Relaxed crystal structures

VSO4 (Cmcm), relaxed in r2SCAN+U:
{"group": "Cmcm", "cell": {"a": 5.266, "b": 8.104, "c": 6.509}, "sites": [["V", "4a", 0, 0, 0], ["S", "4c", 0, 0.353, 0.25], ["O", "8f", 0, 0.2556, 0.0621], ["O", "8g", 0.2308, 0.4628, 0.25]]}
